Relaxed structures from a DFT study of these cases:
- the reaction [C2H3O2]* + MoF6 → F* + [C2H3O2]MoF5 at a full inhibitor layer of acetic acid (bound by AcOH + OH* → C2H3O2* + H2O; 3.4 per nm²), less one molecule per cell, on amorphous SiO2 with 4.1 OH per nm²
- MoF6 adsorbed on a full inhibitor layer of acetic acid (bound by AcOH + OH* → C2H3O2* + H2O; 3.4 per nm²), less one molecule per cell, on amorphous SiO2 with 4.1 OH per nm²
- the reaction O-H* + MoF6 → O-MoF5* + HF at a full inhibitor layer of acetic acid (bound by AcOH + OH* → C2H3O2* + H2O; 3.4 per nm²), less one molecule per cell, on amorphous SiO2 with 4.1 OH per nm²
- the reaction MoF6 → MoF5* + F* at a full inhibitor layer of acetic acid (bound by AcOH + OH* → C2H3O2* + H2O; 3.4 per nm²), less one molecule per cell, on amorphous SiO2 with 4.1 OH per nm²
- the reaction MoF6 → MoF5* + F* at a full inhibitor layer of acetic acid (bound by AcOH + OH* → C2H3O2* + H2O; 3.4 per nm²) on amorphous SiO2 with 4.1 OH per nm²
- the reaction O-H* + MoF6 → O-MoF5* + HF at a full inhibitor layer of acetic acid (bound by AcOH + OH* → C2H3O2* + H2O; 3.4 per nm²) on amorphous SiO2 with 4.1 OH per nm²
- the reaction [C2H3O2]* + MoF6 → F* + [C2H3O2]MoF5 at a full inhibitor layer of acetic acid (bound by AcOH + OH* → C2H3O2* + H2O; 3.4 per nm²) on amorphous SiO2 with 4.1 OH per nm²
- MoF6 adsorbed on a full inhibitor layer of acetic acid (bound by AcOH + OH* → C2H3O2* + H2O; 3.4 per nm²) on amorphous SiO2 with 4.1 OH per nm²

They can include metastable forms and reference structures, such as a clean host or a free molecule. Learned potentials proposed many of the starting structures, and made any amorphous part.

A slab (C8FH19O63Si29), relaxed in r2SCAN+rVV10 with the first 34 atoms held:
120
Lattice="12.0481 0 0 -0.1842 12.0409 0 0 0 30" pbc="T T F"
H 6.495 8.504 6
H 1.397 2.37 6.221
H 5.891 4.253 6.189
H 11.44 11.547 6.235
O 0.269 11.591 6.618
O 0.771 2.226 6.933
O 8.161 3.645 7.092
H 10.633 4.226 7.212
Si 6.606 3.958 7.436
Si 6.571 8.685 7.449
Si 0.771 0.764 7.654
O 7.192 10.182 7.744
H 2.94 4.14 7.884
Si 9.444 3.98 8.027
O 5.941 2.668 8.148
O 7.549 7.546 8.092
O 5.076 8.57 8.086
O 2.237 0.405 8.21
O 6.488 5.182 8.481
O 9.145 0.083 8.704
O 11.695 0.874 8.784
O 9.067 5.368 8.81
O 3.884 10.753 8.875
O 9.703 2.679 8.951
Si 7.654 6.183 8.968
Si 7.948 10.878 9.001
Si 3.326 0.06 9.346
Si 10.2 1.178 9.301
Si 4.285 9.267 9.312
O 8.806 9.659 9.647
O 2.968 8.441 9.835
O 6.863 11.426 10.101
O 5.329 9.28 10.562
O 2.308 11.819 10.685
Si 3.005 4.298 9.327
O 3 5.891 9.476
O 4.47 1.165 9.661
Si 5.353 2.52 9.657
O 4.376 3.75 9.987
O 1.797 3.569 10.126
O 7.31 6.461 10.52
Si 2.843 7.025 10.586
O 6.535 2.639 10.77
O 10.343 1.107 10.905
Si 9.2 9.478 11.216
O 1.411 6.788 11.309
O 10.685 10.011 11.489
O 11.742 3.293 11.556
O 4.134 7.04 11.586
O 9.041 3.185 11.747
Si 1.315 3.317 11.655
O 9.009 7.967 11.738
Si 7.109 11.486 11.712
Si 10.459 2.387 11.906
Si 4.973 8.405 11.921
Si 7.602 2.462 11.969
Si 7.668 7.081 11.962
Si 2.003 0.291 12.133
O 7.916 0.881 12.071
O 8.193 10.376 12.092
O 1.961 1.922 12.208
O 0.318 11.818 12.357
O 6.409 7.961 12.522
O 1.763 4.572 12.602
O 5.879 11.265 12.744
Si 1.224 6.103 12.785
Si 11.414 10.608 12.799
O 3.997 9.256 12.888
O 7.972 5.927 13.038
O 2.748 11.618 13.254
O 10.731 1.842 13.396
O 11.759 6.067 13.39
O 0.217 9.362 13.366
O 7.069 2.855 13.455
O 1.964 7.229 13.709
O 10.352 11.262 13.867
Si 3.356 10.287 13.964
H 5.604 4.818 14.081
H 5.095 6.476 14.347
Si 10.248 0.722 14.433
Si 1.148 8.483 14.364
Si 5.9 11.37 14.386
Si 8.548 5.715 14.532
O 9.189 4.239 14.611
O 6.145 0.869 14.809
O 8.72 1.068 14.818
Si 7.348 1.935 14.775
C 5.199 5.501 14.83
Si 11.291 6.502 14.898
O 9.712 6.814 14.857
O 2.266 9.519 14.893
O 7.165 10.462 14.924
O 4.534 10.753 14.952
H 4.225 5.161 15.172
O 0.094 7.801 15.401
H 9.405 3.906 15.512
O 1.575 4.919 15.476
O 7.419 5.993 15.676
H 9.42 9.538 15.733
F 11.1 0.863 15.752
O 11.485 5.296 16.015
C 6.132 5.631 15.989
O 7.173 2.823 16.136
C 0.626 4.663 16.179
C 7.596 10.519 16.223
H 8.202 8.505 16.447
C 8.647 9.502 16.501
H 11.935 2.863 17.004
O 7.144 11.312 17.007
O 9.178 3.2 17.066
O 5.835 5.496 17.141
C 7.998 2.963 17.204
C 0.59 3.654 17.273
H 1.581 3.242 17.428
H 9.068 9.662 17.489
H 0.208 4.113 18.185
H 6.838 1.828 18.543
C 7.284 2.824 18.496
H 6.473 3.554 18.52
H 7.969 2.979 19.324

A molecule (C2F5H3MoO2), relaxed in r2SCAN+rVV10:
13
C2F5H3MoO2
C -1.1 1.406 -1.028
C -0.646 0.047 -1.428
O 0.464 -0.365 -0.674
O -1.082 -0.679 -2.257
H -0.261 2.101 -1.063
H -1.451 1.376 0.005
H -1.9 1.731 -1.687
Mo 0.938 -0.867 1.039
F 1.066 0.908 1.542
F -0.871 -0.864 1.426
F 2.722 -0.868 0.621
F 0.878 -2.669 0.695
F 1.244 -1.258 2.81

A molecule (C2F5H3MoO2), relaxed in r2SCAN+rVV10:
13
C2F5H3MoO2
C -1.637 0.71 -1.564
C -0.619 0.262 -0.592
O -0.083 1.049 0.25
O -0.215 -0.939 -0.518
H -1.357 1.68 -1.972
H -2.584 0.833 -1.034
H -1.761 -0.027 -2.352
Mo 1.15 -0.498 1.088
F 1.776 1.063 1.828
F -0.421 -0.751 1.999
F 2.233 -0.031 -0.321
F 1.56 -2.214 0.571
F 1.96 -1.138 2.617

A slab (C8F6H20MoO64Si29), relaxed in r2SCAN+rVV10 with the first 34 atoms held:
128
Lattice="12.0481 0 0 -0.1842 12.0409 0 0 0 27.5" pbc="T T F"
H 6.495 8.504 6
H 1.397 2.37 6.221
H 5.891 4.253 6.189
H 11.44 11.547 6.235
O 0.269 11.591 6.618
O 0.771 2.226 6.933
O 8.161 3.645 7.092
H 10.633 4.226 7.212
Si 6.606 3.958 7.436
Si 6.571 8.685 7.449
Si 0.771 0.764 7.654
O 7.192 10.182 7.743
H 2.94 4.14 7.884
Si 9.444 3.98 8.027
O 5.941 2.668 8.148
O 7.549 7.546 8.092
O 5.076 8.57 8.086
O 2.237 0.405 8.21
O 6.488 5.182 8.481
O 9.145 0.083 8.704
O 11.695 0.874 8.784
O 9.067 5.368 8.81
O 3.884 10.753 8.875
O 9.703 2.679 8.951
Si 7.654 6.183 8.968
Si 7.948 10.878 9
Si 3.326 0.06 9.347
Si 10.2 1.178 9.301
Si 4.285 9.267 9.312
O 8.806 9.659 9.647
O 2.968 8.441 9.835
O 6.863 11.426 10.101
O 5.329 9.28 10.562
O 2.308 11.819 10.685
Si 3 4.301 9.33
O 2.998 5.896 9.468
O 4.471 1.166 9.661
Si 5.35 2.525 9.654
O 4.371 3.752 9.985
O 1.796 3.583 10.145
O 7.312 6.459 10.52
Si 2.842 7.024 10.586
O 6.542 2.669 10.754
O 10.337 1.105 10.907
Si 9.2 9.482 11.219
O 1.411 6.773 11.31
O 10.684 10.007 11.497
O 11.747 3.282 11.572
O 4.136 7.038 11.582
Si 1.32 3.313 11.676
O 9.003 7.971 11.743
Si 7.105 11.492 11.711
O 9.052 3.184 11.767
Si 10.466 2.374 11.921
Si 4.972 8.404 11.921
O 7.892 0.899 12.048
Si 7.599 2.481 11.957
Si 7.666 7.081 11.961
Si 2.006 0.289 12.135
O 8.199 10.39 12.094
O 1.976 1.92 12.216
O 0.313 11.822 12.315
O 6.41 7.961 12.522
O 1.754 4.567 12.634
Si 1.217 6.101 12.79
Si 11.432 10.612 12.794
O 5.886 11.264 12.753
O 4.007 9.25 12.894
O 7.961 5.919 13.035
O 2.764 11.603 13.234
O 0.251 9.369 13.339
O 10.745 1.82 13.411
O 7.044 2.887 13.435
O 11.752 6.067 13.401
O 1.96 7.222 13.712
O 10.373 11.254 13.878
Si 3.358 10.282 13.967
H 5.59 4.861 14.062
H 5.08 6.519 14.327
Si 10.209 0.699 14.424
Si 1.155 8.489 14.358
Si 5.888 11.388 14.392
Si 8.536 5.727 14.531
O 9.189 4.247 14.609
O 8.656 1.046 14.694
Si 7.311 1.94 14.734
O 6.089 0.901 14.79
C 5.182 5.544 14.809
O 9.694 6.828 14.845
Si 11.277 6.528 14.899
O 2.287 9.495 14.894
O 7.157 10.508 14.966
O 4.533 10.753 14.958
H 4.204 5.21 15.149
F 0.748 11.988 15.123
O 0.077 7.833 15.386
H 9.558 3.964 15.459
O 1.608 5.129 15.679
O 7.41 5.982 15.678
H 9.452 9.589 15.74
O 10.853 0.872 15.94
F 0.985 2.179 15.974
C 6.102 5.679 15.977
O 7.197 2.81 16.126
O 11.467 5.375 16.071
C 7.669 10.639 16.229
C 0.682 4.995 16.437
H 10.316 1.478 16.499
H 8.215 8.609 16.5
C 8.689 9.593 16.521
Mo 0.864 0.575 16.885
O 9.243 2.776 17.042
F 2.101 11.456 16.987
O 7.314 11.517 16.973
O 5.784 5.593 17.127
C 8.033 2.851 17.179
F 11.798 11.092 17.344
H 9.14 9.774 17.493
C 0.738 4.478 17.83
F 2.062 1.447 17.992
H 11.955 3.8 18.021
H 1.69 3.989 18.011
F 11.773 1.31 18.154
H 6.645 3.868 18.396
C 7.328 3.02 18.47
H 0.626 5.329 18.508
H 6.724 2.126 18.644
H 8.044 3.154 19.276

A slab (C8F6H20MoO64Si29), relaxed in r2SCAN+rVV10 with the first 34 atoms held:
128
Lattice="12.0481 0 0 -0.1842 12.0409 0 0 0 27.5" pbc="T T F"
H 6.495 8.504 6
H 1.397 2.37 6.221
H 5.891 4.253 6.189
H 11.44 11.547 6.235
O 0.269 11.591 6.618
O 0.771 2.226 6.933
O 8.161 3.645 7.092
H 10.633 4.226 7.212
Si 6.606 3.958 7.436
Si 6.571 8.685 7.449
Si 0.771 0.764 7.654
O 7.192 10.182 7.743
H 2.94 4.14 7.884
Si 9.444 3.98 8.027
O 5.941 2.668 8.148
O 7.549 7.546 8.092
O 5.076 8.57 8.086
O 2.237 0.405 8.21
O 6.488 5.182 8.481
O 9.145 0.083 8.704
O 11.695 0.874 8.784
O 9.067 5.368 8.81
O 3.884 10.753 8.875
O 9.703 2.679 8.951
Si 7.654 6.183 8.968
Si 7.948 10.878 9
Si 3.326 0.06 9.347
Si 10.2 1.178 9.301
Si 4.285 9.267 9.312
O 8.806 9.659 9.647
O 2.968 8.441 9.835
O 6.863 11.426 10.101
O 5.329 9.28 10.562
O 2.308 11.819 10.685
Si 3.002 4.298 9.327
O 3.01 5.893 9.465
O 4.472 1.163 9.662
Si 5.352 2.522 9.656
O 4.369 3.746 9.988
O 1.789 3.58 10.129
O 7.317 6.458 10.523
Si 2.848 7.022 10.579
O 6.54 2.66 10.76
O 10.342 1.102 10.906
Si 9.203 9.483 11.216
O 1.413 6.775 11.292
O 10.689 10.014 11.485
O 11.742 3.281 11.572
O 4.137 7.038 11.583
Si 1.314 3.314 11.659
O 9.012 7.972 11.742
Si 7.106 11.488 11.713
O 9.048 3.179 11.76
Si 10.461 2.367 11.927
Si 4.974 8.404 11.92
Si 7.6 2.471 11.962
Si 7.674 7.083 11.963
Si 2.008 0.292 12.133
O 7.899 0.89 12.05
O 8.195 10.382 12.093
O 1.97 1.922 12.206
O 0.327 11.812 12.356
O 6.412 7.96 12.52
O 1.765 4.57 12.607
Si 1.231 6.105 12.772
Si 11.417 10.607 12.799
O 5.883 11.266 12.756
O 4.004 9.253 12.891
O 7.979 5.936 13.049
O 2.761 11.618 13.246
O 10.738 1.816 13.411
O 7.043 2.863 13.443
O 11.765 6.069 13.379
O 0.214 9.351 13.359
O 1.97 7.24 13.685
O 10.369 11.252 13.872
Si 3.358 10.287 13.96
H 5.62 4.79 14.08
H 5.176 6.475 14.275
Si 1.148 8.48 14.355
Si 5.893 11.38 14.397
Si 10.241 0.7 14.467
Si 8.559 5.698 14.535
O 9.202 4.217 14.572
O 8.674 1.037 14.725
Si 7.332 1.926 14.748
O 6.107 0.885 14.815
C 5.224 5.515 14.793
Si 11.312 6.485 14.893
O 9.729 6.782 14.886
O 2.262 9.522 14.885
O 7.153 10.479 14.953
O 4.527 10.753 14.96
H 4.228 5.228 15.12
H 9.511 3.877 15.43
O 0.109 7.783 15.4
O 1.652 5.033 15.474
O 7.44 5.94 15.696
H 9.464 9.576 15.693
O 11.019 0.796 15.88
O 11.53 5.239 15.973
C 6.127 5.644 15.975
O 7.213 2.812 16.13
C 0.701 4.66 16.119
C 7.666 10.579 16.218
F 2.009 0.283 16.251
H 8.241 8.549 16.415
H 10.606 1.394 16.517
H 0.54 2.61 16.507
C 8.701 9.538 16.473
O 9.279 2.886 16.998
O 7.297 11.425 16.991
C 0.71 3.525 17.083
O 5.792 5.557 17.121
F 0.354 10.396 17.109
C 8.072 2.885 17.166
H 1.692 3.451 17.547
H 9.146 9.688 17.452
F 2.927 10.356 17.575
H 11.966 3.612 17.824
Mo 1.566 11.527 17.879
F 0.411 0.667 18.3
H 6.76 3.904 18.444
C 7.384 3.007 18.473
F 2.941 0.662 18.625
H 6.72 2.151 18.607
H 8.11 3.065 19.279
F 1.295 10.726 19.502

A slab (C8F6H20MoO64Si29), relaxed in r2SCAN+rVV10 with the first 34 atoms held:
128
Lattice="12.0481 0 0 -0.1842 12.0409 0 0 0 27.5" pbc="T T F"
H 6.495 8.504 6
H 1.397 2.37 6.221
H 5.891 4.253 6.189
H 11.44 11.547 6.235
O 0.269 11.591 6.618
O 0.771 2.226 6.933
O 8.161 3.645 7.092
H 10.633 4.226 7.212
Si 6.606 3.958 7.436
Si 6.571 8.685 7.449
Si 0.771 0.764 7.654
O 7.192 10.182 7.743
H 2.94 4.14 7.884
Si 9.444 3.98 8.027
O 5.941 2.668 8.148
O 7.549 7.546 8.092
O 5.076 8.57 8.086
O 2.237 0.405 8.21
O 6.488 5.182 8.481
O 9.145 0.083 8.704
O 11.695 0.874 8.784
O 9.067 5.368 8.81
O 3.884 10.753 8.875
O 9.703 2.679 8.951
Si 7.654 6.183 8.968
Si 7.948 10.878 9
Si 3.326 0.06 9.347
Si 10.2 1.178 9.301
Si 4.285 9.267 9.312
O 8.806 9.659 9.647
O 2.968 8.441 9.835
O 6.863 11.426 10.101
O 5.329 9.28 10.562
O 2.308 11.819 10.685
Si 2.998 4.298 9.327
O 2.997 5.892 9.474
O 4.471 1.164 9.663
Si 5.35 2.524 9.655
O 4.367 3.749 9.986
O 1.788 3.574 10.127
O 7.316 6.459 10.523
Si 2.842 7.025 10.585
O 6.536 2.663 10.762
O 10.339 1.101 10.905
Si 9.204 9.485 11.216
O 1.411 6.787 11.309
O 10.69 10.013 11.485
O 11.741 3.281 11.568
O 4.135 7.039 11.585
Si 1.313 3.314 11.658
O 9.01 7.974 11.742
Si 7.108 11.489 11.712
O 9.047 3.181 11.755
Si 10.46 2.369 11.922
Si 4.974 8.404 11.92
Si 7.599 2.474 11.96
Si 7.673 7.085 11.963
Si 2.009 0.294 12.132
O 7.894 0.893 12.053
O 8.2 10.386 12.093
O 1.972 1.923 12.207
O 0.328 11.815 12.354
O 6.41 7.961 12.522
O 1.763 4.57 12.604
Si 1.227 6.101 12.784
Si 11.423 10.607 12.797
O 5.887 11.26 12.756
O 4.003 9.254 12.892
O 7.976 5.936 13.048
O 2.762 11.62 13.246
O 0.23 9.351 13.347
O 10.733 1.816 13.405
O 7.055 2.869 13.446
O 11.763 6.067 13.396
O 1.971 7.226 13.709
O 10.379 11.249 13.876
Si 3.36 10.29 13.959
H 5.604 4.815 14.08
H 5.168 6.495 14.323
Si 1.152 8.483 14.355
Si 5.895 11.38 14.395
Si 10.253 0.701 14.466
Si 8.561 5.706 14.533
O 9.218 4.233 14.575
O 8.685 1.032 14.734
Si 7.343 1.923 14.743
O 6.114 0.887 14.808
C 5.219 5.522 14.817
Si 11.301 6.504 14.902
O 9.72 6.804 14.877
O 2.267 9.522 14.888
O 7.156 10.483 14.96
O 4.529 10.755 14.96
H 4.226 5.227 15.147
H 9.497 3.88 15.441
O 0.103 7.803 15.4
O 1.605 4.953 15.484
O 7.442 5.94 15.696
H 9.482 9.647 15.741
O 11.045 0.805 15.87
O 11.512 5.306 16.033
C 6.139 5.619 15.989
O 7.232 2.803 16.129
F 2.06 0.267 16.216
C 0.68 4.734 16.228
C 7.644 10.59 16.233
H 8.279 8.578 16.43
H 10.657 1.429 16.497
C 8.705 9.581 16.503
O 9.299 2.913 16.986
O 7.236 11.421 17.004
O 5.825 5.484 17.136
F 0.354 10.432 17.084
C 8.094 2.859 17.162
H 1.616 3.253 17.423
C 0.719 3.865 17.436
H 11.868 3.256 17.502
H 9.124 9.738 17.492
F 2.922 10.331 17.585
Mo 1.588 11.542 17.851
F 0.468 0.722 18.266
H 0.734 4.507 18.32
C 7.416 2.878 18.479
H 6.705 3.706 18.49
F 2.995 0.654 18.582
H 6.846 1.952 18.584
H 8.142 2.974 19.279
F 1.283 10.764 19.482

A slab (C8H20O64Si29), relaxed in r2SCAN+rVV10 with the first 34 atoms held:
121
Lattice="12.0481 0 0 -0.1842 12.0409 0 0 0 27.5" pbc="T T F"
H 6.495 8.504 6
H 1.397 2.37 6.221
H 5.891 4.253 6.189
H 11.44 11.547 6.235
O 0.269 11.591 6.618
O 0.771 2.226 6.933
O 8.161 3.645 7.092
H 10.633 4.226 7.212
Si 6.606 3.958 7.436
Si 6.571 8.685 7.449
Si 0.771 0.764 7.654
O 7.192 10.182 7.743
H 2.94 4.14 7.884
Si 9.444 3.98 8.027
O 5.941 2.668 8.148
O 7.549 7.546 8.092
O 5.076 8.57 8.086
O 2.237 0.405 8.21
O 6.488 5.182 8.481
O 9.145 0.083 8.704
O 11.695 0.874 8.784
O 9.067 5.368 8.81
O 3.884 10.753 8.875
O 9.703 2.679 8.951
Si 7.654 6.183 8.968
Si 7.948 10.878 9
Si 3.326 0.06 9.347
Si 10.2 1.178 9.301
Si 4.285 9.267 9.312
O 8.806 9.659 9.647
O 2.968 8.441 9.835
O 6.863 11.426 10.101
O 5.329 9.28 10.562
O 2.308 11.819 10.685
Si 2.997 4.298 9.327
O 2.992 5.892 9.476
O 4.471 1.165 9.663
Si 5.35 2.524 9.655
O 4.367 3.75 9.986
O 1.788 3.57 10.125
O 7.313 6.461 10.522
Si 2.841 7.025 10.586
O 6.536 2.664 10.761
O 10.336 1.1 10.905
Si 9.203 9.485 11.217
O 1.41 6.791 11.313
O 10.689 10.01 11.492
O 11.74 3.279 11.565
O 4.134 7.039 11.585
Si 1.311 3.311 11.656
O 9.007 7.974 11.743
Si 7.107 11.49 11.711
O 9.046 3.181 11.755
Si 10.459 2.368 11.922
Si 4.971 8.405 11.92
Si 7.598 2.475 11.961
Si 7.669 7.086 11.962
Si 2.006 0.292 12.133
O 7.892 0.893 12.056
O 8.2 10.388 12.094
O 1.97 1.922 12.207
O 0.324 11.815 12.35
O 6.408 7.962 12.523
O 1.76 4.569 12.601
Si 1.226 6.1 12.785
Si 11.422 10.607 12.802
O 5.883 11.259 12.751
O 3.996 9.254 12.889
O 7.971 5.935 13.044
O 2.753 11.618 13.255
O 10.734 1.819 13.405
O 7.051 2.871 13.444
O 11.76 6.066 13.394
O 0.232 9.354 13.352
O 1.968 7.22 13.715
O 10.382 11.254 13.883
Si 3.356 10.286 13.965
H 5.598 4.884 14.051
H 5.103 6.534 14.385
Si 1.154 8.481 14.36
Si 5.894 11.378 14.39
Si 10.257 0.708 14.473
Si 8.555 5.709 14.531
O 9.207 4.234 14.579
O 8.687 1.041 14.738
Si 7.34 1.924 14.742
O 6.114 0.884 14.802
C 5.202 5.54 14.828
Si 11.296 6.505 14.899
O 9.714 6.807 14.872
O 2.27 9.515 14.895
O 7.157 10.482 14.952
O 4.533 10.75 14.956
H 4.226 5.196 15.16
H 9.483 3.886 15.447
O 0.097 7.802 15.401
O 1.58 4.914 15.467
O 7.434 5.951 15.691
H 9.449 9.582 15.719
O 11.051 0.822 15.874
O 11.495 5.296 16.023
C 6.135 5.623 15.991
O 7.218 2.803 16.128
C 0.64 4.672 16.184
C 7.645 10.581 16.225
H 8.23 8.559 16.448
H 10.671 1.459 16.491
C 8.685 9.55 16.496
H 1.234 2.832 17.046
O 9.279 2.933 16.995
O 7.255 11.421 16.995
O 5.831 5.478 17.14
C 8.074 2.863 17.164
C 0.654 3.709 17.323
H 9.123 9.712 17.476
H 11.697 3.438 17.635
H 1.161 4.192 18.161
C 7.39 2.862 18.479
H 6.647 3.662 18.485
H 6.858 1.913 18.585
H 8.109 2.989 19.282

A slab (C8H20O64Si29), relaxed in r2SCAN+rVV10 with the first 34 atoms held:
121
Lattice="12.0481 0 0 -0.1842 12.0409 0 0 0 27.5" pbc="T T F"
H 6.495 8.504 6
H 1.397 2.37 6.221
H 5.891 4.253 6.189
H 11.44 11.547 6.235
O 0.269 11.591 6.618
O 0.771 2.226 6.933
O 8.161 3.645 7.092
H 10.633 4.226 7.212
Si 6.606 3.958 7.436
Si 6.571 8.685 7.449
Si 0.771 0.764 7.654
O 7.192 10.182 7.743
H 2.94 4.14 7.884
Si 9.444 3.98 8.027
O 5.941 2.668 8.148
O 7.549 7.546 8.092
O 5.076 8.57 8.086
O 2.237 0.405 8.21
O 6.488 5.182 8.481
O 9.145 0.083 8.704
O 11.695 0.874 8.784
O 9.067 5.368 8.81
O 3.884 10.753 8.875
O 9.703 2.679 8.951
Si 7.654 6.183 8.968
Si 7.948 10.878 9
Si 3.326 0.06 9.347
Si 10.2 1.178 9.301
Si 4.285 9.267 9.312
O 8.806 9.659 9.647
O 2.968 8.441 9.835
O 6.863 11.426 10.101
O 5.329 9.28 10.562
O 2.308 11.819 10.685
Si 3.001 4.298 9.326
O 3.006 5.892 9.468
O 4.472 1.163 9.663
Si 5.351 2.522 9.655
O 4.368 3.747 9.988
O 1.789 3.576 10.128
O 7.315 6.459 10.523
Si 2.845 7.023 10.58
O 6.538 2.661 10.759
O 10.339 1.102 10.906
Si 9.201 9.485 11.218
O 1.41 6.777 11.295
O 10.685 10.014 11.494
O 11.742 3.28 11.57
O 4.133 7.039 11.585
Si 1.313 3.313 11.658
O 9.008 7.974 11.744
Si 7.106 11.49 11.712
O 9.047 3.181 11.759
Si 10.46 2.368 11.925
Si 4.971 8.405 11.92
Si 7.599 2.473 11.96
Si 7.67 7.085 11.962
Si 2.005 0.291 12.133
O 7.898 0.892 12.051
O 8.193 10.383 12.095
O 1.97 1.921 12.208
O 0.323 11.815 12.352
O 6.408 7.96 12.522
O 1.763 4.569 12.605
Si 1.227 6.102 12.774
Si 11.417 10.611 12.805
O 5.88 11.27 12.752
O 4 9.256 12.89
O 7.975 5.937 13.048
O 2.75 11.617 13.255
O 10.734 1.819 13.409
O 7.043 2.867 13.44
O 11.762 6.064 13.382
O 0.219 9.357 13.364
O 1.966 7.235 13.69
O 10.375 11.258 13.884
Si 3.354 10.285 13.965
H 5.614 4.779 14.084
H 5.183 6.47 14.258
Si 1.15 8.48 14.359
Si 5.889 11.383 14.392
Si 10.244 0.709 14.473
Si 8.558 5.697 14.532
O 9.203 4.218 14.571
O 8.675 1.041 14.73
Si 7.331 1.928 14.744
O 6.106 0.888 14.813
C 5.222 5.516 14.788
Si 11.308 6.486 14.895
O 9.725 6.782 14.885
O 2.267 9.514 14.894
O 7.15 10.483 14.949
O 4.528 10.752 14.957
H 4.222 5.24 15.114
H 9.502 3.874 15.433
O 0.104 7.785 15.4
O 1.637 5.007 15.469
O 7.438 5.934 15.694
H 9.44 9.562 15.712
O 11.017 0.829 15.887
O 11.523 5.251 15.989
C 6.123 5.652 15.97
O 7.207 2.816 16.126
C 0.692 4.671 16.143
C 7.645 10.576 16.221
H 8.208 8.543 16.426
H 10.587 1.432 16.508
C 8.672 9.53 16.486
H 0.528 2.642 16.651
O 9.273 2.914 16.993
O 7.268 11.418 16.994
O 5.783 5.576 17.116
C 8.066 2.903 17.159
C 0.711 3.59 17.167
H 9.109 9.678 17.469
H 1.701 3.538 17.616
H 11.984 3.728 17.916
H 6.755 3.927 18.436
C 7.381 3.031 18.467
H 6.718 2.175 18.606
H 8.108 3.094 19.271

A slab (C8F6H20MoO64Si29), relaxed in r2SCAN+rVV10 with the first 34 atoms held:
128
Lattice="12.0481 0 0 -0.1842 12.0409 0 0 0 27.5" pbc="T T F"
H 6.495 8.504 6
H 1.397 2.37 6.221
H 5.891 4.253 6.189
H 11.44 11.547 6.235
O 0.269 11.591 6.618
O 0.771 2.226 6.933
O 8.161 3.645 7.092
H 10.633 4.226 7.212
Si 6.606 3.958 7.436
Si 6.571 8.685 7.449
Si 0.771 0.764 7.654
O 7.192 10.182 7.743
H 2.94 4.14 7.884
Si 9.444 3.98 8.027
O 5.941 2.668 8.148
O 7.549 7.546 8.092
O 5.076 8.57 8.086
O 2.237 0.405 8.21
O 6.488 5.182 8.481
O 9.145 0.083 8.704
O 11.695 0.874 8.784
O 9.067 5.368 8.81
O 3.884 10.753 8.875
O 9.703 2.679 8.951
Si 7.654 6.183 8.968
Si 7.948 10.878 9
Si 3.326 0.06 9.347
Si 10.2 1.178 9.301
Si 4.285 9.267 9.312
O 8.806 9.659 9.647
O 2.968 8.441 9.835
O 6.863 11.426 10.101
O 5.329 9.28 10.562
O 2.308 11.819 10.685
Si 3.003 4.302 9.329
O 2.991 5.895 9.475
O 4.469 1.167 9.661
Si 5.349 2.523 9.655
O 4.376 3.756 9.985
O 1.801 3.573 10.136
O 7.321 6.458 10.522
Si 2.842 7.026 10.591
O 6.537 2.648 10.762
O 10.343 1.11 10.907
Si 9.211 9.481 11.213
O 1.415 6.786 11.324
O 10.698 10.018 11.474
O 11.75 3.296 11.561
O 4.142 7.036 11.581
O 9.044 3.19 11.745
Si 1.325 3.319 11.668
O 9.019 7.972 11.74
Si 7.114 11.486 11.711
Si 10.464 2.394 11.902
Si 4.98 8.4 11.921
Si 7.601 2.473 11.96
Si 7.681 7.08 11.963
Si 2.02 0.292 12.139
O 7.904 0.89 12.071
O 8.211 10.388 12.089
O 1.973 1.922 12.212
O 0.334 11.821 12.378
O 6.42 7.959 12.518
O 1.768 4.572 12.619
O 5.893 11.247 12.749
Si 1.226 6.103 12.803
Si 11.425 10.605 12.79
O 4.013 9.24 12.9
O 7.987 5.927 13.042
O 2.794 11.607 13.222
O 10.732 1.846 13.395
O 7.064 2.876 13.444
O 11.765 6.054 13.419
O 0.219 9.356 13.356
O 1.964 7.231 13.724
O 10.34 11.261 13.841
Si 3.368 10.284 13.964
H 5.544 4.935 14.05
Si 10.223 0.716 14.401
H 5.11 6.593 14.421
Si 1.147 8.494 14.372
Si 5.904 11.367 14.388
Si 8.554 5.713 14.539
O 9.203 4.235 14.618
Si 7.328 1.937 14.748
O 6.126 0.877 14.783
O 8.703 1.076 14.788
C 5.178 5.589 14.845
Si 11.296 6.504 14.924
O 9.715 6.807 14.872
O 2.271 9.527 14.888
O 7.175 10.487 14.956
O 4.546 10.742 14.959
H 4.195 5.267 15.182
O 0.095 7.813 15.403
F 1.593 0.433 15.538
H 9.45 3.911 15.505
O 1.638 5.017 15.612
O 7.421 5.972 15.68
O 11.091 0.832 15.798
H 9.433 9.526 15.765
C 6.132 5.61 15.993
O 7.159 2.811 16.126
O 11.533 5.378 16.108
C 7.655 10.596 16.236
F -0.155 10.547 16.325
C 0.773 5.052 16.452
H 8.178 8.565 16.514
C 8.663 9.543 16.538
Mo 0.37 0.231 16.915
O 7.28 11.461 16.984
O 9.148 3.063 17.082
O 5.858 5.389 17.136
C 7.946 2.864 17.206
F 0.809 1.903 17.512
H 9.102 9.717 17.516
C 0.944 4.833 17.909
F 1.554 11.539 17.9
H 1.923 4.408 18.11
H 0.153 4.204 18.316
F 11.084 12.032 18.317
H 10.061 2.989 18.403
H 0.861 5.809 18.396
H 6.716 1.728 18.467
C 7.23 2.692 18.487
H 6.471 3.474 18.553
F 10.595 2.923 19.187
H 7.919 2.747 19.326
